Relaxed structures from a DFT study of Si on Al's site at the threading mixed (a+c) dislocation in AlN (P63mc)

They can include metastable forms and reference structures, such as a clean host or a free molecule. Learned potentials proposed many of the starting structures, and made any amorphous part.

The defect in the dipole's cell (Al335N336Si, charge +1), relaxed in r2SCAN:
672
Lattice="18.421 -18.8895 1.8583 18.7425 18.8895 -2.6399 0 0 9.9566" pbc="T T T"
N 22.885 11.657 -1.552
N 21.219 9.042 -1.489
N 18.318 9.071 -1.457
N 16.705 11.743 -1.478
Al 27.486 7.236 -1.41
N 19.819 11.586 -1.403
N 15.294 14.504 -1.376
Al 25.93 9.855 -1.273
N 18.467 14.393 -1.259
N 21.537 14.359 -1.288
Al 24.433 7.211 -1.076
Al 13.502 9.947 -1.146
Al 26.068 4.582 -1.042
Al 15.111 7.205 -0.992
Al 22.875 9.891 -0.991
Al 24.463 12.525 -1.024
N 17.296 17.143 -0.981
N 20.378 17.09 -0.984
Al 18.274 7.203 -0.871
Al 21.355 7.193 -0.897
Al 16.649 9.941 -0.933
Si 19.785 9.898 -0.882
Al 15.127 12.663 -0.939
Al 27.891 2.032 -0.766
Al 16.838 4.518 -0.793
Al 19.96 4.511 -0.762
Al 23.036 4.523 -0.836
Al 18.274 12.593 -0.793
Al 21.417 12.566 -0.819
Al 34.484 0.984 -0.655
Al 31.403 1.249 -0.677
Al 24.849 1.851 -0.666
Al 18.684 1.815 -0.572
Al 21.773 1.816 -0.594
Al 16.943 15.328 -0.616
Al 20.057 15.283 -0.583
Al 29.573 -0.484 -0.515
Al 23.594 -0.881 -0.37
Al 26.664 -0.802 -0.374
N 31.869 4.676 -0.31
Al 18.892 18.009 -0.286
Al 25.463 -3.564 -0.093
Al 9.438 0.451 -0.073
Al 33.412 3.706 -0.101
N 30.395 -4.281 -0.007
N 7.098 4.416 -0.013
Al 28.652 -3.454 0.13
Al 6.547 0.778 0.051
Al 3.488 0.869 0.056
Al 27.195 -6.242 0.2
Al 13.179 -3.685 0.233
N 28.977 4.644 0.325
N 8.842 7.103 0.309
Al 5.43 3.539 0.387
N 10.38 4.271 0.485
N 27.434 7.251 0.469
N 10.415 9.921 0.468
Al 30.357 -6.123 0.557
N 8.71 -4.67 0.628
Al 8.621 3.434 0.604
N 25.89 9.88 0.61
Al 11.767 -6.375 0.705
Al 30.549 3.875 0.722
Al 7.198 6.21 0.704
N 11.971 7.119 0.66
N 7.163 -7.278 0.787
N 26.051 4.561 0.838
N 24.409 7.213 0.809
N 13.528 9.947 0.77
N 32.627 -1.588 0.894
Al 29.017 6.401 0.883
N 15.131 7.195 0.919
N 19.78 9.898 0.9
N 22.844 9.889 0.89
N 24.405 12.557 0.863
Al 10.253 -9.023 0.972
Al 10.268 -3.88 0.994
N 13.681 4.413 0.968
Al 10.364 6.125 1.048
N 18.273 7.211 1.022
N 21.362 7.202 0.987
Al 27.471 9.007 1.037
N 16.669 9.925 0.963
N 15.157 12.67 0.97
Al 32.215 -3.41 1.086
N 27.94 1.955 1.118
N 16.858 4.5 1.115
N 19.976 4.508 1.139
N 23.044 4.51 1.056
N 18.283 12.609 1.1
N 21.367 12.587 1.066
Al 8.742 -6.418 1.198
N 5.81 -4.578 1.161
N 31.426 1.384 1.219
N 24.875 1.824 1.234
Al 11.939 8.974 1.203
N 34.496 1.028 1.25
N 12.502 1.611 1.331
N 15.61 1.764 1.318
N 18.707 1.801 1.331
N 21.795 1.802 1.307
Al 25.984 6.346 1.31
N 16.906 15.35 1.289
N 20.008 15.311 1.317
N 29.552 -0.527 1.356
Al 27.623 3.745 1.391
Al 13.554 6.257 1.424
Al 24.413 8.984 1.374
Al 13.514 11.787 1.366
N 7.787 -1.971 1.495
N 20.532 -0.909 1.541
N 23.614 -0.901 1.53
N 26.674 -0.837 1.52
Al 12.159 3.438 1.543
Al 15.07 9.021 1.466
Al 21.347 8.979 1.548
Al 22.913 11.655 1.546
N 4.713 -1.841 1.599
N 11.319 -1.333 1.633
N 14.355 -0.996 1.637
N 17.445 -0.92 1.574
Al 34.254 -0.805 1.591
Al 24.618 3.631 1.647
Al 16.71 6.311 1.606
Al 19.84 6.303 1.648
Al 22.933 6.301 1.552
Al 18.204 9.003 1.576
Al 16.681 11.73 1.601
Al 19.824 11.703 1.642
N 18.846 18.046 1.612
N 22.323 -14.387 1.709
N 19.205 -14.339 1.722
Al 7.378 -3.75 1.723
N 22.354 -3.619 1.745
Al 31.313 -0.509 1.746
Al 15.321 3.581 1.722
Al 15.254 14.461 1.685
N 19.251 -3.616 1.761
N 25.489 -3.592 1.815
N 9.412 0.482 1.79
Al 18.451 3.609 1.783
Al 21.553 3.606 1.761
N 33.388 3.782 1.769
Al 18.432 14.396 1.819
Al 21.535 14.359 1.799
Al 18.832 -17.978 1.935
N 16.15 -14.27 1.878
N 20.934 -11.685 1.872
N 24.084 -11.734 1.934
N 22.554 -9.018 1.94
N 20.945 -6.317 1.883
N 24.074 -6.32 1.926
N 16.178 -3.636 1.867
N 6.555 0.815 1.941
Al 23.38 0.915 1.948
Al 26.481 0.996 1.886
Al 29.581 1.39 1.915
N 17.835 -11.645 1.969
N 19.433 -8.991 1.96
N 17.846 -6.31 1.964
Al 4.383 -3.647 1.974
N 28.678 -3.471 2.029
Al 14.129 0.832 2.012
N 3.506 0.893 1.955
Al 17.201 0.894 1.996
Al 20.288 0.902 1.983
Al 33.038 2.001 2.022
N 16.343 -8.981 2.129
N 25.702 -9.024 2.065
N 27.226 -6.257 2.11
N 13.153 -3.761 2.1
Al 17.274 17.12 2.094
Al 20.353 17.074 2.092
Al 20.73 -15.295 2.208
N 14.767 -11.609 2.242
N 14.779 -6.343 2.184
Al 19.024 -1.806 2.215
Al 22.111 -1.803 2.194
Al 25.203 -1.763 2.21
Al 28.298 -1.625 2.211
Al 11.172 0.52 2.177
Al 17.661 -15.257 2.287
Al 15.951 -1.827 2.286
Al 9.484 -1.487 2.33
Al 6.336 -1.019 2.274
Al 3.232 -0.925 2.328
N 5.453 3.572 2.294
Al 19.374 -12.58 2.448
Al 22.476 -12.615 2.425
N 13.265 -8.975 2.445
Al 20.823 -4.508 2.385
Al 23.945 -4.497 2.412
Al 12.901 -1.97 2.395
Al 20.987 -9.901 2.514
Al 19.41 -7.199 2.528
Al 22.513 -7.21 2.502
N 30.411 -6.131 2.479
Al 17.746 -4.508 2.457
N 8.637 3.437 2.494
N 30.412 3.706 2.492
Al 16.318 -12.536 2.636
Al 17.902 -9.878 2.617
Al 24.11 -9.927 2.561
Al 25.654 -7.192 2.611
N 11.713 -6.345 2.584
Al 27.124 -4.409 2.564
Al 8.19 1.593 2.648
N 7.228 6.227 2.614
N 11.724 -11.599 2.663
Al 16.347 -7.204 2.692
Al 14.721 -4.553 2.653
Al 5.106 1.743 2.652
Al 2.023 1.802 2.652
Al 27.25 -9.943 2.758
N 10.141 -3.665 2.765
Al 31.959 4.605 2.802
N 28.955 6.363 2.764
Al 14.841 -9.856 2.876
N 10.201 -8.998 2.853
Al 28.802 -7.115 2.873
N 27.418 8.982 2.921
Al 13.296 -12.485 3.033
Al 13.297 -7.21 3.007
N 32.167 -3.433 2.967
Al 7.1 4.377 3.049
N 10.423 6.127 2.971
N 8.684 -6.365 3.077
Al 11.704 -4.556 3.099
Al 30.425 -4.291 3.075
N 11.979 8.964 3.12
N 25.925 6.316 3.196
Al 11.788 -9.856 3.261
N 27.521 3.672 3.256
N 13.588 6.246 3.334
N 24.363 8.971 3.261
N 13.547 11.793 3.283
Al 10.263 -7.25 3.446
N 12.145 3.45 3.436
Al 29.091 4.618 3.442
N 22.883 6.287 3.446
Al 8.809 7.091 3.369
N 15.1 9.023 3.376
N 21.301 8.991 3.434
N 22.886 11.658 3.432
N 34.219 -0.768 3.484
N 24.55 3.594 3.539
N 16.716 6.307 3.51
N 19.816 6.299 3.547
N 18.228 9.02 3.47
Al 10.383 9.916 3.53
N 16.704 11.744 3.507
N 19.825 11.69 3.533
N 7.276 -3.669 3.589
N 31.292 -0.525 3.617
N 15.304 3.565 3.629
Al 10.421 4.297 3.569
Al 27.488 7.236 3.567
N 15.291 14.507 3.602
Al 8.833 -4.627 3.745
N 18.42 3.59 3.687
N 21.504 3.582 3.66
Al 11.948 7.128 3.72
Al 25.937 9.857 3.707
N 18.456 14.414 3.724
N 21.545 14.372 3.694
N 18.848 -17.953 3.837
N 23.33 0.879 3.849
N 26.431 0.952 3.789
N 29.536 1.33 3.805
Al 13.497 9.947 3.834
Al 7.22 -7.258 3.885
N 4.314 -3.607 3.865
N 14.104 0.799 3.908
N 17.166 0.864 3.896
N 20.244 0.873 3.884
N 33.024 2.05 3.903
Al 26.068 4.581 3.936
Al 24.436 7.21 3.9
Al 32.627 -1.65 3.967
Al 13.655 4.452 4.029
Al 15.108 7.204 3.983
Al 16.652 9.924 4.035
Al 22.872 9.876 3.976
Al 24.461 12.525 3.955
Al 15.129 12.663 4.039
N 20.376 17.096 3.994
N 17.292 17.151 3.998
N 20.747 -15.27 4.111
N 18.983 -1.837 4.114
N 22.073 -1.834 4.095
N 25.171 -1.801 4.112
N 28.258 -1.686 4.107
N 11.153 0.552 4.052
Al 23.038 4.519 4.144
Al 18.259 7.216 4.097
Al 21.366 7.205 4.072
Al 19.783 9.898 4.081
N 17.667 -15.228 4.182
N 15.91 -1.864 4.182
N 9.426 -1.385 4.234
N 6.277 -0.968 4.177
N 3.177 -0.883 4.228
Al 27.892 2.032 4.213
Al 16.836 4.513 4.186
Al 19.96 4.513 4.216
Al 18.292 12.602 4.177
Al 21.4 12.572 4.152
N 19.374 -12.56 4.344
N 22.489 -12.593 4.327
Al 5.829 -4.597 4.259
N 20.794 -4.529 4.285
N 23.93 -4.518 4.32
N 12.881 -2.024 4.274
Al 34.484 0.983 4.323
Al 31.403 1.249 4.301
Al 24.85 1.849 4.313
N 20.982 -9.893 4.414
N 19.385 -7.207 4.424
N 22.506 -7.217 4.406
N 17.703 -4.535 4.351
Al 12.503 1.674 4.401
Al 15.592 1.79 4.393
Al 18.684 1.814 4.406
Al 21.773 1.815 4.385
Al 16.938 15.336 4.365
Al 20.056 15.288 4.393
N 16.302 -12.512 4.522
N 17.881 -9.871 4.51
N 24.122 -9.922 4.469
N 25.666 -7.204 4.525
N 14.659 -4.588 4.538
N 27.125 -4.442 4.481
Al 29.573 -0.484 4.463
N 8.138 1.654 4.539
Al 17.364 -17.039 4.563
N 16.304 -7.216 4.581
Al 7.737 -2.043 4.593
Al 20.511 -0.894 4.618
Al 23.594 -0.882 4.609
Al 26.664 -0.803 4.604
N 1.978 1.842 4.551
N 5.064 1.788 4.552
N 27.281 -9.952 4.675
Al 4.687 -1.867 4.676
Al 11.29 -1.214 4.727
Al 14.342 -0.956 4.713
Al 17.428 -0.899 4.651
N 31.869 4.675 4.668
Al 18.891 18.012 4.693
Al 19.244 -14.371 4.803
Al 22.344 -14.415 4.783
N 14.801 -9.862 4.762
N 28.839 -7.133 4.792
Al 19.237 -3.6 4.839
Al 22.333 -3.602 4.819
N 13.25 -12.503 4.911
N 13.239 -7.237 4.892
Al 25.463 -3.564 4.885
Al 9.438 0.451 4.905
Al 33.412 3.705 4.877
Al 16.211 -14.31 4.97
Al 20.948 -11.698 4.95
Al 24.078 -11.745 5.003
Al 19.444 -8.989 5.042
Al 22.548 -9.015 5.014
Al 17.852 -6.297 5.047
Al 20.938 -6.305 4.96
Al 24.054 -6.305 4.999
N 11.618 -4.635 4.968
N 30.394 -4.28 4.97
Al 16.177 -3.611 4.951
Al 6.547 0.778 5.03
Al 3.489 0.869 5.034
N 7.098 4.416 4.965
Al 17.871 -11.658 5.055
N 11.738 -9.878 5.143
Al 25.68 -9.023 5.133
Al 28.652 -3.454 5.108
Al 16.372 -8.979 5.218
Al 27.195 -6.241 5.178
Al 13.18 -3.685 5.211
Al 14.824 -11.631 5.335
N 10.201 -7.28 5.326
Al 14.801 -6.323 5.278
N 28.978 4.644 5.303
N 8.842 7.103 5.287
Al 5.43 3.539 5.365
N 27.434 7.252 5.447
N 10.415 9.922 5.447
Al 13.312 -8.986 5.539
Al 30.357 -6.122 5.535
N 10.38 4.271 5.463
N 8.712 -4.669 5.606
Al 8.621 3.434 5.582
N 11.971 7.12 5.638
N 25.889 9.882 5.592
Al 11.767 -6.375 5.683
Al 30.549 3.874 5.701
Al 7.198 6.21 5.683
Al 11.787 -11.626 5.762
N 7.165 -7.276 5.765
N 26.051 4.562 5.816
N 24.41 7.215 5.786
N 13.529 9.948 5.752
N 24.404 12.559 5.842
N 32.626 -1.587 5.874
N 13.681 4.414 5.947
Al 29.017 6.402 5.861
N 15.13 7.197 5.896
N 22.836 9.888 5.874
N 15.157 12.672 5.949
Al 10.255 -9.022 5.951
Al 10.27 -3.878 5.972
N 23.043 4.514 6.037
Al 10.364 6.125 6.026
N 18.271 7.224 6.009
N 21.362 7.217 5.977
Al 27.469 9.008 6.016
N 16.676 9.923 5.951
N 19.778 9.906 5.972
N 5.811 -4.576 6.139
Al 32.213 -3.409 6.065
N 27.939 1.956 6.096
N 16.859 4.503 6.096
N 19.976 4.51 6.116
N 18.291 12.611 6.088
N 21.359 12.589 6.056
Al 8.743 -6.416 6.176
N 34.494 1.031 6.229
N 31.425 1.386 6.197
N 24.875 1.825 6.213
Al 11.94 8.975 6.182
N 29.551 -0.526 6.334
N 12.503 1.611 6.309
N 15.61 1.765 6.297
N 18.707 1.802 6.309
N 21.795 1.803 6.286
Al 25.983 6.347 6.287
Al 24.405 8.985 6.347
Al 13.515 11.788 6.344
N 20.008 15.316 6.294
N 16.906 15.352 6.271
Al 27.622 3.746 6.369
Al 13.555 6.258 6.401
Al 15.076 9.022 6.44
N 17.321 -16.998 6.46
N 7.787 -1.97 6.473
N 20.532 -0.909 6.519
N 23.614 -0.9 6.508
N 26.673 -0.837 6.498
Al 12.16 3.439 6.52
Al 22.93 6.308 6.526
Al 18.23 9.022 6.548
Al 21.32 9 6.521
Al 22.91 11.656 6.514
N 4.715 -1.839 6.577
N 11.319 -1.333 6.611
N 14.355 -0.996 6.615
N 17.445 -0.919 6.552
Al 34.252 -0.8 6.571
Al 24.618 3.632 6.625
Al 16.711 6.318 6.578
Al 19.838 6.308 6.615
Al 16.684 11.731 6.569
Al 19.822 11.676 6.609
N 18.846 18.048 6.591
N 22.323 -14.387 6.687
N 19.205 -14.339 6.7
Al 7.379 -3.75 6.701
N 19.251 -3.616 6.739
N 22.354 -3.619 6.723
Al 31.312 -0.508 6.724
Al 15.322 3.583 6.699
Al 21.552 3.608 6.738
N 33.387 3.784 6.748
Al 15.254 14.461 6.663
N 16.178 -3.636 6.845
N 25.489 -3.592 6.793
N 9.412 0.483 6.769
Al 18.452 3.611 6.76
Al 18.435 14.395 6.791
Al 21.532 14.36 6.772
Al 18.832 -17.979 6.914
N 16.15 -14.271 6.856
N 20.934 -11.685 6.851
N 24.084 -11.734 6.912
N 17.835 -11.645 6.947
N 19.433 -8.991 6.939
N 22.555 -9.018 6.919
N 17.846 -6.31 6.942
N 20.945 -6.317 6.861
N 24.074 -6.32 6.905
N 6.555 0.816 6.92
N 3.506 0.895 6.933
Al 23.38 0.916 6.926
Al 26.48 0.997 6.864
Al 29.58 1.39 6.893
N 25.702 -9.024 7.044
Al 4.385 -3.643 6.954
N 28.678 -3.471 7.008
Al 14.129 0.833 6.99
Al 17.201 0.895 6.974
Al 20.288 0.903 6.961
Al 33.036 2.003 7.001
N 16.343 -8.981 7.108
N 27.226 -6.257 7.088
N 13.153 -3.761 7.079
Al 17.274 17.121 7.071
Al 20.353 17.075 7.069
Al 20.73 -15.295 7.187
N 14.766 -11.609 7.22
N 14.779 -6.343 7.162
Al 19.024 -1.805 7.193
Al 22.111 -1.802 7.172
Al 25.203 -1.763 7.188
Al 28.297 -1.625 7.19
Al 11.172 0.521 7.155
Al 17.661 -15.258 7.265
Al 15.951 -1.827 7.264
Al 9.484 -1.487 7.309
Al 6.337 -1.018 7.253
Al 3.232 -0.923 7.306
N 5.453 3.573 7.272
Al 19.374 -12.58 7.426
Al 22.476 -12.615 7.403
N 13.265 -8.975 7.424
Al 17.746 -4.508 7.435
Al 20.823 -4.508 7.363
Al 23.945 -4.497 7.391
Al 12.901 -1.97 7.373
Al 20.987 -9.901 7.492
Al 24.11 -9.927 7.54
Al 19.41 -7.199 7.506
Al 22.513 -7.21 7.48
N 30.411 -6.13 7.458
Al 27.124 -4.409 7.543
N 8.637 3.437 7.473
N 30.412 3.708 7.471
Al 16.318 -12.536 7.614
N 11.724 -11.599 7.641
Al 17.902 -9.879 7.596
Al 25.654 -7.192 7.59
N 11.713 -6.345 7.562
Al 14.721 -4.553 7.631
Al 8.19 1.593 7.627
Al 5.107 1.744 7.631
Al 2.022 1.803 7.63
N 7.229 6.228 7.592
Al 27.251 -9.943 7.737
Al 16.347 -7.204 7.67
N 10.141 -3.665 7.743
N 28.954 6.364 7.742
N 10.201 -8.998 7.832
Al 31.958 4.606 7.781
Al 14.84 -9.856 7.854
Al 28.802 -7.115 7.851
N 32.167 -3.433 7.946
N 10.424 6.128 7.949
N 27.413 8.982 7.9
Al 13.296 -12.485 8.011
Al 13.297 -7.21 7.986
Al 7.101 4.377 8.027
N 8.683 -6.365 8.055
Al 11.703 -4.556 8.077
Al 30.426 -4.291 8.054
N 11.985 8.964 8.099
Al 11.788 -9.856 8.24
N 27.52 3.674 8.234
N 25.921 6.318 8.174
N 24.342 8.971 8.239
N 13.592 6.248 8.312
Al 8.81 7.091 8.348
N 13.549 11.792 8.261
Al 10.262 -7.249 8.424
N 12.146 3.451 8.414
Al 29.09 4.619 8.42
N 22.875 6.302 8.422
N 15.12 9.024 8.354
N 34.219 -0.767 8.463
N 24.548 3.598 8.517
Al 10.421 4.297 8.547
N 16.725 6.325 8.486
N 19.817 6.299 8.516
Al 10.385 9.916 8.508
N 7.276 -3.668 8.567
N 31.292 -0.524 8.595
N 15.306 3.57 8.606
N 21.504 3.584 8.637
Al 8.833 -4.626 8.723
N 18.42 3.593 8.664
Al 11.949 7.127 8.699
N 18.848 -17.95 8.815
N 4.314 -3.605 8.846
N 23.33 0.88 8.827
N 26.43 0.953 8.767
N 29.535 1.33 8.783
Al 7.218 -7.257 8.863
Al 32.627 -1.65 8.945
N 14.104 0.801 8.886
N 17.166 0.865 8.873
N 20.245 0.874 8.862
N 33.024 2.051 8.881
N 11.154 0.552 9.03
Al 13.656 4.453 9.007
N 20.747 -15.27 9.089
N 18.984 -1.836 9.093
N 22.073 -1.833 9.074
N 25.171 -1.801 9.09
N 28.258 -1.685 9.085
N 17.666 -15.227 9.161
Al 5.829 -4.596 9.237
N 15.91 -1.864 9.16
N 9.426 -1.384 9.212
N 6.277 -0.967 9.156
N 3.177 -0.882 9.206
N 19.374 -12.56 9.323
N 22.489 -12.593 9.306
N 17.703 -4.534 9.329
N 20.794 -4.529 9.264
N 23.93 -4.518 9.298
N 12.881 -2.024 9.252
N 20.982 -9.893 9.392
N 24.123 -9.922 9.448
N 19.385 -7.207 9.403
N 22.506 -7.217 9.384
Al 12.503 1.674 9.379
Al 15.593 1.792 9.371
Al 17.364 -17.037 9.541
N 16.302 -12.512 9.501
N 17.881 -9.871 9.488
N 25.666 -7.204 9.503
N 14.659 -4.588 9.516
N 27.126 -4.442 9.46
N 8.138 1.655 9.518
N 1.978 1.843 9.53
N 5.065 1.789 9.53
N 16.304 -7.216 9.56
Al 7.737 -2.043 9.572
Al 17.428 -0.898 9.629
Al 20.511 -0.893 9.596
N 27.283 -9.952 9.654
N 14.8 -9.861 9.741
Al 4.687 -1.866 9.654
Al 11.29 -1.214 9.706
Al 14.342 -0.955 9.69
Al 19.243 -14.371 9.782
Al 22.344 -14.415 9.761
N 28.84 -7.133 9.77
Al 19.237 -3.6 9.817
Al 22.333 -3.602 9.797
Al 16.211 -14.309 9.949
N 13.249 -12.502 9.889
Al 20.949 -11.697 9.929
N 13.238 -7.237 9.87
Al 20.938 -6.305 9.938
N 11.617 -4.635 9.946
Al 16.177 -3.611 9.93
Al 17.871 -11.658 10.034
Al 24.078 -11.745 9.981
Al 19.444 -8.989 10.02
Al 22.549 -9.015 9.993
Al 17.852 -6.297 10.026
Al 24.055 -6.305 9.977
N 11.736 -9.878 10.122
Al 25.68 -9.023 10.111
Al 16.371 -8.979 10.196
Al 14.824 -11.63 10.314
N 10.2 -7.281 10.304
Al 14.801 -6.323 10.256
Al 13.311 -8.987 10.518
Al 11.786 -11.626 10.74
N 17.321 -16.997 11.439
